Relaxed structures from a DFT study of these cases:
- a C dangling bond (backed by three Si, a C adatom over a second-layer C) near the interface of SiO2 on the polar faces of 4H-SiC
- a C dangling bond (backed by three Si, a C adatom over a second-layer C) with N in place of the C near the interface of SiO2 on the polar faces of 4H-SiC

They can include metastable forms and reference structures, such as a clean host or a free molecule. Learned potentials proposed many of the starting structures, and made any amorphous part.

A periodic cell (C90H7NO63Si120, charge +2), relaxed in r2SCAN:
281
Lattice="11.0972 0 0 -0.4268 11.089 0 -0.8096 0.6209 25.9901" pbc="T T T"
C 4.06 4.641 0.506
C 4.93 1.64 0.648
C 3.17 7.63 0.628
C 7.959 1.046 0.737
C 0.971 5.307 0.727
C 6.158 6.869 0.701
C 8.276 9.032 0.703
C 10.849 0.117 0.762
C 1.885 2.388 0.759
C 10.011 3.056 0.785
C 7.032 3.895 0.779
C 9.183 6.072 0.816
C 0.182 8.294 0.804
C 5.303 9.821 0.784
C 2.316 10.565 0.757
Si 3.625 2.904 1.227
Si 2.753 5.859 1.162
Si 6.594 2.18 1.342
Si 5.737 5.136 1.288
Si 7.853 7.326 1.347
Si 4.877 8.089 1.327
Si 1.895 8.823 1.335
Si 7.033 10.326 1.263
Si 1.458 0.666 1.371
Si 0.603 3.584 1.376
Si 8.737 4.322 1.385
Si -0.226 6.59 1.431
Si 9.982 9.505 1.371
Si 4.032 11.048 1.355
Si 9.632 1.37 1.489
C 2.749 5.848 3.13
C 6.593 2.157 3.239
C 3.618 2.904 3.166
C 5.728 5.117 3.199
C 7.875 7.323 3.238
C 4.878 8.076 3.22
C 1.904 8.81 3.233
C 7.033 10.316 3.195
C 4.034 11.041 3.242
C 1.467 0.674 3.26
C 9.6 1.394 3.333
C 0.617 3.615 3.265
C 8.734 4.361 3.267
C -0.223 6.577 3.292
C 9.998 9.527 3.261
Si 3.183 1.184 3.847
Si 5.308 3.392 3.835
Si 2.338 4.131 3.814
Si 7.437 5.599 3.849
Si 4.448 6.345 3.817
Si 1.495 7.077 3.844
Si 6.591 8.576 3.83
Si 6.17 0.435 3.853
Si 0.209 1.901 3.913
Si 8.297 2.638 3.884
Si 10.444 4.849 3.886
Si 9.581 7.809 3.881
Si 3.606 9.312 3.856
Si 0.618 10.032 3.871
Si 8.725 10.757 3.891
C 5.311 3.386 5.75
C 2.339 4.13 5.741
C 4.454 6.347 5.735
C 6.59 8.57 5.743
C 6.169 0.425 5.76
C 3.183 1.178 5.761
C 0.199 1.903 5.8
C 8.296 2.639 5.78
C 10.44 4.855 5.779
C 7.441 5.601 5.756
C 1.49 7.079 5.753
C 9.584 7.813 5.776
C 3.607 9.309 5.761
C 0.621 10.035 5.776
C 8.723 10.764 5.785
Si 1.481 0.673 6.393
Si 9.579 1.404 6.383
Si 6.583 2.146 6.373
Si 3.61 2.897 6.375
Si 0.636 3.633 6.378
Si 8.726 4.367 6.368
Si 5.729 5.114 6.357
Si 2.761 5.85 6.373
Si -0.219 6.585 6.367
Si 7.865 7.333 6.359
Si 4.883 8.073 6.361
Si 1.907 8.804 6.379
Si 10.01 9.539 6.388
Si 7.014 10.284 6.386
Si 4.035 11.031 6.379
C 1.479 0.676 8.297
C 9.577 1.405 8.277
C 6.58 2.139 8.279
C 3.61 2.892 8.289
C 0.636 3.633 8.28
C 8.729 4.366 8.271
C 5.728 5.115 8.263
C 2.758 5.849 8.285
C -0.218 6.588 8.265
C 7.865 7.337 8.255
C 4.884 8.072 8.27
C 1.906 8.804 8.284
C 10.011 9.545 8.287
C 7.013 10.287 8.291
C 4.033 11.028 8.29
Si 6.998 3.868 8.846
Si 9.159 6.116 8.835
Si 7.872 0.922 8.907
Si 4.876 1.657 8.928
Si 1.91 2.404 8.916
Si 10.03 3.122 8.86
Si 4.027 4.614 8.908
Si 1.055 5.355 8.903
Si 6.159 6.843 8.88
Si 3.187 7.574 8.911
Si 0.199 8.313 8.892
Si 8.297 9.058 8.893
Si 5.306 9.792 8.915
Si 2.331 10.529 8.911
Si -0.661 11.273 8.9
C 6.999 3.862 10.739
C 9.157 6.115 10.724
C 7.876 0.927 10.835
C 1.909 2.411 10.839
C 10.03 3.121 10.771
C 4.028 4.613 10.831
C 1.052 5.351 10.831
C 6.161 6.841 10.791
C 3.19 7.575 10.83
C 0.194 8.309 10.796
C 8.297 9.06 10.802
C 5.307 9.792 10.832
C 2.326 10.531 10.81
C -0.664 11.28 10.807
C 4.871 1.656 10.875
Si 8.724 4.374 11.14
Si 1.477 0.677 11.417
Si 9.59 1.412 11.431
Si 6.588 2.154 11.427
Si 0.624 3.624 11.436
Si 5.746 5.108 11.364
Si -0.242 6.585 11.376
Si 7.871 7.33 11.363
Si 1.899 8.809 11.425
Si 10.014 9.55 11.4
Si 7.012 10.282 11.443
Si 3.6 2.907 11.508
Si 2.766 5.857 11.46
Si 4.893 8.074 11.467
Si 4.017 10.999 11.484
C 8.741 4.321 12.994
C 1.478 0.681 13.277
C 5.784 5.082 13.261
C -0.275 6.562 13.303
C 7.901 7.301 13.282
C 1.876 8.806 13.305
C 10.019 9.558 13.277
C 7.018 10.283 13.339
C 9.602 1.427 13.449
C 6.59 2.163 13.384
C 0.591 3.611 13.418
C 2.782 5.866 13.377
C 4.914 8.064 13.417
C 4.012 10.981 13.411
C 3.588 2.925 13.489
Si 10.363 4.839 13.737
Si 7.506 5.559 13.675
Si 8.308 2.697 13.769
Si 1.446 7.096 13.928
Si 9.599 7.836 13.874
Si 0.621 10.051 13.911
Si 6.148 0.399 13.992
Si 3.164 1.143 13.991
Si 0.247 1.859 14.027
Si 5.339 3.414 13.994
Si 4.533 6.324 13.95
Si 6.638 8.551 13.992
Si 8.725 10.746 13.958
Si 2.273 4.206 14.081
Si 3.549 9.223 14.06
N 8.707 4.42 14.637
H 1.242 7.154 15.369
O 9.521 7.931 15.495
O 6.056 0.438 15.596
O 2.96 1.02 15.615
O 5.588 3.657 15.599
O 4.816 6.165 15.559
O 6.987 8.557 15.609
O 0.661 10.222 15.551
O 8.734 10.507 15.581
O 0.447 1.672 15.672
O 1.956 4.496 15.674
O 3.318 8.934 15.664
Si 8.48 9.003 16.174
Si 1.537 0.542 16.264
Si 5.199 4.924 16.553
Si 2.393 5.13 17.128
O 2.456 6.745 17.094
Si 3.083 8.247 17.145
Si 6.24 0.744 17.171
H 10.469 1.838 17.206
O 7.482 1.771 17.287
O 3.874 4.537 17.376
O 6.274 5.31 17.674
O 8.761 8.96 17.727
O 4.907 1.46 17.754
O 4.554 8.18 17.788
O 6.099 10.392 17.863
O 1.228 11.506 17.854
O 10.022 1.516 17.997
O 2.088 9.11 18.077
O 1.503 4.573 18.346
Si 8.608 2.164 18.394
O 8.73 3.788 18.461
O 8.965 6.486 18.684
Si 5.588 9.063 18.656
Si 8.399 7.979 18.969
Si 1.477 10.321 18.976
O 6.785 8.056 19.052
Si 4.572 2.215 19.162
O 3.012 2.611 19.278
Si 5.908 5.041 19.284
O 5.512 3.484 19.4
Si 8.733 5.072 19.46
Si 1.895 3.697 19.682
O 0.056 10.01 19.656
O 8.127 1.48 19.778
H 4.85 5.927 19.759
O 4.85 9.557 19.984
O 7.266 5.223 20.136
O 0.55 2.971 20.213
O 2.508 10.667 20.189
O 4.977 1.159 20.3
O 9.05 8.579 20.298
O 9.841 4.855 20.602
Si 4.062 10.764 20.694
Si 10.085 9.699 20.835
O 2.44 4.663 20.887
Si 8.654 1.179 21.279
Si -0.502 3.595 21.297
O 9.235 10.996 21.29
O 9.518 2.483 21.722
O 1.05 6.714 21.755
O -0.231 9.045 22.091
O 7.343 0.94 22.215
Si 1.65 5.264 22.183
O 4.526 10.663 22.238
O 0.412 4.228 22.497
Si 0.194 7.649 22.765
Si 5.624 11.529 23.081
O 9.964 6.805 23.203
O 2.531 5.528 23.515
O 5.216 1.576 23.835
O 8.829 4.47 24.102
O 1.14 7.923 24.056
O 4.106 3.709 24.225
O 9.761 2.04 24.316
O 5.085 5.995 24.316
O 3.938 8.188 24.271
O 6.681 8.252 24.28
O 2.39 10.124 24.335
O 8.711 10.379 24.333
O 6.163 10.663 24.321
O -0.002 11.244 24.332
O 2.616 1.594 24.369
Si 9.589 5.886 24.472
Si 3.68 5.186 24.606
Si 4.071 2.213 24.749
Si 5.324 7.519 24.818
Si 2.443 8.568 24.764
Si 7.319 9.675 24.836
Si 1.498 11.326 24.899
Si 9.631 11.633 24.883
Si 8.795 3.13 25.043
O 7.442 2.148 25.33
O -0.095 5.668 25.289
O 8.552 6.775 25.359
H 0.993 3.021 25.654
H 6.254 4.504 25.674
H -0.648 8.867 25.698
H 4.46 10.451 25.681

A periodic cell (C90H7NO63Si120, charge +3, net moment 1 μB), relaxed in r2SCAN:
281
Lattice="11.0972 0 0 -0.4268 11.089 0 -0.8096 0.6209 25.9901" pbc="T T T"
C 4.053 4.64 0.503
C 4.928 1.639 0.644
C 3.174 7.632 0.62
C 7.961 1.044 0.724
C 0.955 5.289 0.7
C 6.168 6.863 0.696
C 8.283 9.032 0.696
C 10.853 0.116 0.754
C 1.884 2.389 0.754
C 10.008 3.047 0.774
C 7.025 3.889 0.772
C 9.198 6.05 0.781
C 0.191 8.296 0.795
C 5.304 9.82 0.777
C 2.319 10.568 0.75
Si 3.623 2.905 1.231
Si 2.759 5.874 1.172
Si 6.585 2.176 1.345
Si 5.732 5.137 1.293
Si 4.879 8.095 1.329
Si 1.904 8.834 1.339
Si 7.028 10.329 1.264
Si 1.457 0.666 1.372
Si 0.591 3.571 1.384
Si 8.73 4.306 1.386
Si -0.221 6.62 1.448
Si 7.848 7.348 1.356
Si 9.982 9.513 1.375
Si 4.031 11.051 1.356
Si 9.63 1.364 1.491
C 2.745 5.848 3.125
C 6.595 2.154 3.235
C 3.618 2.903 3.163
C 5.727 5.114 3.195
C 7.881 7.32 3.233
C 4.88 8.075 3.215
C 1.906 8.811 3.23
C 7.036 10.315 3.189
C 4.036 11.04 3.239
C 1.468 0.674 3.257
C 9.601 1.393 3.329
C 0.615 3.614 3.261
C 8.734 4.36 3.259
C -0.223 6.576 3.287
C 10.002 9.526 3.258
Si 5.307 3.39 3.84
Si 2.338 4.129 3.819
Si 4.449 6.345 3.823
Si 6.59 8.578 3.836
Si 6.169 0.434 3.86
Si 3.184 1.183 3.852
Si 0.209 1.899 3.918
Si 8.296 2.635 3.889
Si 10.441 4.846 3.891
Si 7.435 5.596 3.855
Si 1.5 7.083 3.853
Si 9.58 7.817 3.893
Si 3.608 9.314 3.862
Si 0.621 10.035 3.877
Si 8.726 10.758 3.897
C 5.312 3.385 5.747
C 2.338 4.13 5.738
C 4.453 6.346 5.732
C 6.592 8.568 5.739
C 6.17 0.424 5.758
C 3.183 1.177 5.759
C 0.2 1.903 5.798
C 8.296 2.638 5.777
C 10.44 4.855 5.776
C 7.441 5.6 5.753
C 1.49 7.079 5.752
C 9.584 7.813 5.776
C 3.608 9.308 5.76
C 0.622 10.036 5.775
C 8.725 10.763 5.784
Si 1.483 0.674 6.399
Si 9.58 1.404 6.389
Si 6.584 2.145 6.379
Si 3.61 2.896 6.38
Si 0.636 3.632 6.384
Si 8.726 4.366 6.375
Si 5.729 5.112 6.362
Si 2.761 5.848 6.379
Si -0.219 6.583 6.375
Si 7.866 7.331 6.366
Si 4.883 8.071 6.367
Si 1.908 8.805 6.386
Si 10.012 9.54 6.396
Si 7.015 10.284 6.392
Si 4.036 11.031 6.386
C 1.479 0.676 8.296
C 9.578 1.405 8.277
C 6.581 2.139 8.278
C 3.61 2.892 8.288
C 0.637 3.633 8.278
C 8.729 4.366 8.269
C 5.728 5.114 8.261
C 2.758 5.849 8.284
C -0.218 6.588 8.264
C 7.865 7.336 8.255
C 4.885 8.071 8.269
C 1.907 8.804 8.283
C 10.012 9.544 8.287
C 7.013 10.286 8.29
C 4.034 11.027 8.29
Si 9.16 6.115 8.84
Si 7.872 0.921 8.912
Si 4.876 1.657 8.934
Si 1.911 2.404 8.921
Si 10.03 3.121 8.866
Si 6.999 3.867 8.851
Si 4.027 4.613 8.912
Si 1.055 5.354 8.909
Si 6.159 6.842 8.885
Si 3.187 7.573 8.916
Si 0.2 8.312 8.898
Si 8.297 9.058 8.898
Si 5.306 9.791 8.92
Si 2.332 10.529 8.915
Si -0.661 11.273 8.905
C 7 3.862 10.738
C 9.157 6.115 10.724
C 7.876 0.927 10.835
C 1.909 2.411 10.838
C 10.03 3.121 10.771
C 4.028 4.613 10.83
C 1.053 5.351 10.831
C 6.162 6.84 10.791
C 3.191 7.575 10.83
C 0.194 8.309 10.796
C 8.297 9.06 10.802
C 5.307 9.792 10.832
C 2.326 10.53 10.81
C -0.664 11.28 10.807
C 4.871 1.656 10.874
Si 8.724 4.374 11.149
Si 1.477 0.677 11.42
Si 9.59 1.412 11.435
Si 6.588 2.153 11.431
Si 0.624 3.624 11.44
Si 5.746 5.107 11.368
Si -0.242 6.585 11.381
Si 7.872 7.329 11.368
Si 1.9 8.809 11.428
Si 10.015 9.55 11.404
Si 7.012 10.282 11.447
Si 3.6 2.907 11.512
Si 2.766 5.857 11.464
Si 4.894 8.073 11.471
Si 4.017 10.999 11.487
C 8.741 4.322 12.995
C 1.478 0.681 13.277
C 5.784 5.082 13.262
C -0.275 6.562 13.304
C 7.902 7.301 13.283
C 1.876 8.806 13.305
C 10.019 9.558 13.277
C 7.018 10.283 13.34
C 9.602 1.427 13.448
C 6.59 2.163 13.384
C 0.591 3.612 13.418
C 2.782 5.866 13.377
C 4.915 8.064 13.417
C 4.012 10.981 13.41
C 3.588 2.925 13.488
Si 10.363 4.84 13.741
Si 7.505 5.56 13.679
Si 8.308 2.697 13.772
Si 1.446 7.097 13.931
Si 9.599 7.837 13.877
Si 0.622 10.051 13.913
Si 6.148 0.399 13.994
Si 3.164 1.144 13.992
Si 0.247 1.859 14.028
Si 5.339 3.414 13.997
Si 4.533 6.325 13.953
Si 6.638 8.551 13.995
Si 8.725 10.746 13.96
Si 2.273 4.206 14.084
Si 3.549 9.223 14.062
N 8.707 4.419 14.635
H 1.243 7.155 15.372
O 9.521 7.933 15.498
O 6.053 0.438 15.596
O 2.961 1.022 15.615
O 5.588 3.657 15.6
O 4.816 6.165 15.56
O 6.988 8.559 15.611
O 0.662 10.223 15.551
O 8.735 10.509 15.582
O 0.446 1.673 15.672
O 1.955 4.496 15.675
O 3.318 8.933 15.664
Si 8.481 9.005 16.177
Si 1.538 0.544 16.264
Si 5.198 4.923 16.556
Si 2.393 5.13 17.13
O 2.455 6.744 17.096
Si 3.082 8.247 17.146
Si 6.241 0.743 17.172
H 10.472 1.831 17.213
O 7.482 1.772 17.283
O 3.873 4.535 17.378
O 6.274 5.309 17.677
O 8.761 8.964 17.73
O 4.908 1.459 17.758
O 4.552 8.18 17.788
O 6.101 10.392 17.863
O 1.228 11.51 17.853
O 10.022 1.515 18.005
O 2.085 9.11 18.075
O 1.503 4.573 18.35
Si 8.607 2.166 18.39
O 8.731 3.79 18.459
O 8.965 6.489 18.683
Si 5.588 9.063 18.654
Si 8.397 7.981 18.968
Si 1.475 10.323 18.971
O 6.784 8.056 19.055
Si 4.573 2.216 19.164
O 3.012 2.607 19.282
Si 5.906 5.043 19.286
O 5.51 3.486 19.406
Si 8.73 5.075 19.455
Si 1.895 3.692 19.679
O 0.053 10.016 19.651
O 8.121 1.487 19.777
H 4.849 5.93 19.762
O 4.852 9.558 19.984
O 7.266 5.225 20.138
O 0.551 2.97 20.22
O 2.503 10.666 20.189
O 4.976 1.161 20.307
O 9.049 8.58 20.301
O 9.837 4.858 20.602
Si 4.058 10.764 20.685
Si 10.08 9.707 20.825
O 2.438 4.656 20.893
Si 8.651 1.184 21.273
Si -0.509 3.597 21.291
O 9.232 11.001 21.294
O 9.512 2.487 21.728
O 1.056 6.718 21.752
O -0.232 9.058 22.088
O 7.344 0.942 22.221
Si 1.644 5.262 22.176
O 4.516 10.661 22.236
O 0.396 4.239 22.502
Si 0.199 7.663 22.746
Si 5.619 11.522 23.067
O 9.964 6.813 23.189
O 2.515 5.524 23.522
O 5.22 1.563 23.848
O 8.819 4.468 24.099
O 1.138 7.93 24.05
O 4.115 3.709 24.226
O 9.76 2.035 24.312
O 5.084 5.992 24.315
O 3.946 8.192 24.269
O 6.703 8.232 24.289
O 2.401 10.129 24.334
O 8.716 10.372 24.331
O 6.158 10.645 24.308
O 0.002 11.238 24.328
O 2.611 1.602 24.368
Si 9.583 5.88 24.43
Si 3.677 5.184 24.594
Si 4.071 2.211 24.741
Si 2.446 8.571 24.748
Si 5.327 7.516 24.808
Si 7.321 9.673 24.822
Si 1.502 11.329 24.889
Si 9.635 11.627 24.871
Si 8.79 3.119 25.032
O 7.437 2.14 25.326
O -0.114 5.722 25.295
O 8.573 6.775 25.366
H 0.991 3.023 25.648
H 6.246 4.495 25.666
H -0.64 8.865 25.69
H 4.463 10.451 25.674

A periodic cell (C90H7NO63Si120, charge +4), relaxed in r2SCAN:
281
Lattice="11.0972 0 0 -0.4268 11.089 0 -0.8096 0.6209 25.9901" pbc="T T T"
C 4.05 4.633 0.494
C 4.925 1.633 0.635
C 3.171 7.627 0.608
C 10.85 0.11 0.743
C 7.963 1.041 0.703
C 1.881 2.385 0.743
C 0.949 5.28 0.679
C 6.166 6.858 0.685
C 8.281 9.028 0.685
C 2.317 10.565 0.738
C 10.004 3.041 0.761
C 7.02 3.882 0.761
C 9.203 6.043 0.761
C 0.191 8.292 0.783
C 5.301 9.815 0.764
Si 3.618 2.904 1.224
Si 2.756 5.875 1.164
Si 6.573 2.174 1.338
Si 5.725 5.135 1.286
Si 4.873 8.092 1.321
Si 1.903 8.834 1.331
Si 7.02 10.327 1.255
Si 4.024 11.049 1.348
Si 1.453 0.663 1.364
Si 0.583 3.566 1.378
Si 8.724 4.302 1.378
Si -0.227 6.624 1.443
Si 7.838 7.35 1.35
Si 9.976 9.512 1.368
Si 9.628 1.362 1.485
C 2.742 5.841 3.115
C 1.467 0.669 3.247
C 6.596 2.145 3.223
C 3.617 2.896 3.154
C 8.732 4.355 3.249
C 5.725 5.107 3.186
C 7.882 7.312 3.222
C 4.879 8.068 3.205
C 1.905 8.805 3.22
C 10.002 9.52 3.249
C 7.036 10.309 3.178
C 4.035 11.032 3.23
C 9.6 1.387 3.32
C 0.613 3.608 3.251
C -0.223 6.568 3.276
Si 3.181 1.179 3.849
Si 5.302 3.386 3.837
Si 2.335 4.125 3.816
Si 4.445 6.341 3.821
Si 6.585 8.575 3.833
Si 6.164 0.429 3.859
Si 0.207 1.894 3.916
Si 8.294 2.631 3.887
Si 10.438 4.841 3.889
Si 7.431 5.591 3.853
Si 1.499 7.081 3.852
Si 9.576 7.815 3.892
Si 3.604 9.31 3.861
Si 0.619 10.032 3.876
Si 8.722 10.754 3.895
C 5.312 3.378 5.738
C 2.338 4.123 5.73
C 7.441 5.594 5.746
C 4.452 6.339 5.724
C 1.489 7.072 5.745
C 6.591 8.562 5.731
C 6.17 0.417 5.752
C 3.183 1.17 5.752
C 0.199 1.897 5.791
C 8.296 2.632 5.769
C 10.439 4.849 5.768
C 9.584 7.806 5.769
C 3.607 9.301 5.753
C 0.622 10.029 5.768
C 8.724 10.756 5.776
Si 1.483 0.666 6.4
Si 9.581 1.397 6.39
Si 6.585 2.137 6.381
Si 3.61 2.888 6.381
Si 0.636 3.624 6.385
Si 8.727 4.359 6.376
Si 5.729 5.104 6.363
Si 2.76 5.839 6.38
Si -0.219 6.575 6.377
Si 7.866 7.323 6.367
Si 4.883 8.063 6.369
Si 1.908 8.797 6.388
Si 10.013 9.533 6.397
Si 7.016 10.276 6.393
Si 4.036 11.023 6.388
C 7.865 7.33 8.249
C 1.479 0.67 8.291
C 9.577 1.399 8.271
C 6.58 2.133 8.273
C 3.61 2.886 8.282
C 0.636 3.627 8.273
C 8.729 4.359 8.263
C 5.727 5.108 8.255
C 2.757 5.842 8.278
C -0.219 6.581 8.26
C 4.885 8.065 8.263
C 1.906 8.798 8.278
C 10.011 9.538 8.281
C 7.013 10.28 8.285
C 4.033 11.021 8.285
Si 9.16 6.108 8.842
Si 7.873 0.915 8.914
Si 4.876 1.65 8.936
Si 1.911 2.397 8.922
Si 10.03 3.115 8.867
Si 6.999 3.861 8.852
Si 4.027 4.606 8.913
Si 1.055 5.347 8.911
Si 6.159 6.835 8.886
Si 3.187 7.566 8.917
Si 0.199 8.305 8.899
Si 8.298 9.051 8.9
Si 5.306 9.784 8.921
Si 2.332 10.522 8.916
Si -0.66 11.266 8.906
C 7 3.856 10.734
C 9.157 6.108 10.721
C 7.876 0.92 10.831
C 1.909 2.405 10.834
C 10.03 3.115 10.766
C 4.028 4.607 10.825
C 1.052 5.345 10.827
C 6.162 6.834 10.787
C 3.191 7.569 10.826
C 0.194 8.303 10.793
C 8.297 9.053 10.798
C 5.307 9.785 10.827
C 2.326 10.524 10.806
C -0.664 11.274 10.802
C 4.871 1.65 10.87
Si 8.724 4.368 11.155
Si 1.477 0.671 11.42
Si 9.59 1.406 11.437
Si 6.588 2.147 11.433
Si 0.623 3.618 11.441
Si 5.746 5.101 11.369
Si -0.242 6.579 11.383
Si 7.872 7.323 11.369
Si 1.899 8.803 11.429
Si 10.014 9.544 11.405
Si 7.012 10.276 11.448
Si 3.599 2.901 11.513
Si 2.765 5.851 11.465
Si 4.893 8.068 11.472
Si 4.016 10.993 11.488
C 8.741 4.316 12.994
C 1.478 0.676 13.274
C 5.784 5.076 13.259
C -0.276 6.557 13.302
C 7.901 7.295 13.281
C 1.876 8.8 13.302
C 10.019 9.552 13.274
C 7.017 10.277 13.336
C 9.602 1.422 13.444
C 6.59 2.157 13.381
C 0.591 3.606 13.414
C 2.781 5.861 13.375
C 4.914 8.058 13.413
C 4.012 10.975 13.406
C 3.587 2.919 13.484
Si 10.364 4.834 13.742
Si 7.503 5.555 13.679
Si 8.307 2.69 13.773
Si 1.446 7.091 13.931
Si 9.598 7.832 13.878
Si 0.621 10.046 13.912
Si 6.147 0.393 13.993
Si 3.164 1.138 13.991
Si 0.248 1.853 14.028
Si 5.338 3.409 13.997
Si 4.533 6.319 13.953
Si 6.638 8.546 13.995
Si 8.725 10.74 13.959
Si 2.272 4.2 14.084
Si 3.549 9.217 14.061
N 8.706 4.413 14.63
H 1.241 7.151 15.371
O 9.52 7.928 15.496
O 0.662 10.219 15.548
O 6.05 0.432 15.592
O 2.961 1.016 15.611
O 5.59 3.652 15.598
O 4.818 6.159 15.557
O 6.988 8.554 15.608
O 8.734 10.504 15.579
O 0.447 1.67 15.668
O 1.952 4.49 15.672
O 3.317 8.925 15.66
Si 8.48 9.001 16.177
Si 1.538 0.54 16.262
Si 5.198 4.918 16.556
Si 2.391 5.123 17.128
O 2.452 6.737 17.09
Si 3.08 8.24 17.145
Si 6.241 0.735 17.17
H 10.487 1.844 17.235
O 7.484 1.763 17.275
O 3.87 4.528 17.373
O 6.273 5.304 17.676
O 8.761 8.962 17.73
O 4.91 1.45 17.759
O 4.55 8.173 17.786
O 6.103 10.383 17.857
O 1.228 11.508 17.851
O 10.022 1.51 18.009
O 2.082 9.106 18.069
O 1.501 4.564 18.348
Si 8.604 2.163 18.383
O 8.73 3.786 18.451
Si 5.588 9.055 18.649
O 8.966 6.486 18.678
Si 8.396 7.976 18.965
Si 1.473 10.318 18.965
O 6.783 8.048 19.052
Si 4.575 2.21 19.162
O 3.013 2.599 19.281
Si 5.907 5.038 19.285
O 5.511 3.481 19.405
Si 8.729 5.071 19.446
O 0.049 10.014 19.644
Si 1.894 3.682 19.674
O 8.113 1.487 19.771
H 4.849 5.925 19.761
O 4.854 9.553 19.981
O 7.268 5.22 20.135
O 0.552 2.961 20.222
O 2.5 10.658 20.186
O 4.974 1.156 20.311
O 9.046 8.575 20.301
O 9.837 4.854 20.594
Si 4.054 10.757 20.676
Si 10.076 9.707 20.813
O 2.436 4.648 20.891
Si 8.648 1.183 21.262
Si -0.513 3.592 21.282
O 9.228 10.999 21.291
O 9.508 2.485 21.728
O 1.057 6.717 21.744
O -0.234 9.063 22.083
O 7.345 0.938 22.221
Si 1.636 5.257 22.164
O 4.509 10.652 22.232
O 0.386 4.241 22.5
Si 0.197 7.666 22.727
Si 5.616 11.513 23.051
O 9.96 6.816 23.175
O 2.505 5.519 23.518
O 5.222 1.551 23.849
O 1.131 7.929 24.042
O 8.811 4.465 24.091
O 4.119 3.704 24.221
O 9.753 2.025 24.305
O 5.083 5.985 24.309
O 3.945 8.187 24.26
O 6.708 8.218 24.286
O 2.406 10.127 24.328
O 8.717 10.359 24.324
O 6.153 10.635 24.299
O 0.001 11.23 24.318
O 2.605 1.603 24.361
Si 9.579 5.876 24.403
Si 3.673 5.179 24.575
Si 4.069 2.205 24.724
Si 2.443 8.566 24.729
Si 5.326 7.51 24.791
Si 7.318 9.666 24.805
Si 1.501 11.325 24.872
Si 9.634 11.616 24.853
Si 8.787 3.114 25.015
O 7.431 2.131 25.32
O -0.123 5.731 25.287
O 8.576 6.769 25.358
H 0.989 3.02 25.637
H 6.24 4.486 25.655
H -0.639 8.86 25.678
H 4.462 10.446 25.661
